Relaxed crystal structures

PtF2 (P21/c), relaxed in r2SCAN:
{"group": "P2_1/c", "cell": {"a": 3.59, "b": 5.028, "c": 5.759, "beta": 122.8}, "sites": [["Pt", "2a", 0, 0, 0], ["F", "4e", 0.3317, 0.1758, 0.8056]]}

TiF2 (P42/mnm), relaxed in r2SCAN:
{"group": "P4_2/mnm", "cell": {"a": 4.836, "c": 3.359}, "sites": [["Ti", "2a", 0, 0, 0], ["F", "4f", 0.3041, 0.3041, 0]]}

Mn2Si (Fm-3m), relaxed in r2SCAN:
{"group": "Fm-3m", "cell": {"a": 5.828}, "sites": [["Mn", "8c", 0.25, 0.25, 0.25], ["Si", "4a", 0, 0, 0]]}

AuF2 (Immm), relaxed in r2SCAN:
{"group": "Immm", "cell": {"a": 3.411, "b": 4.92, "c": 5.82}, "sites": [["Au", "2a", 0, 0, 0], ["F", "4j", 0.5, 0, 0.2147]]}
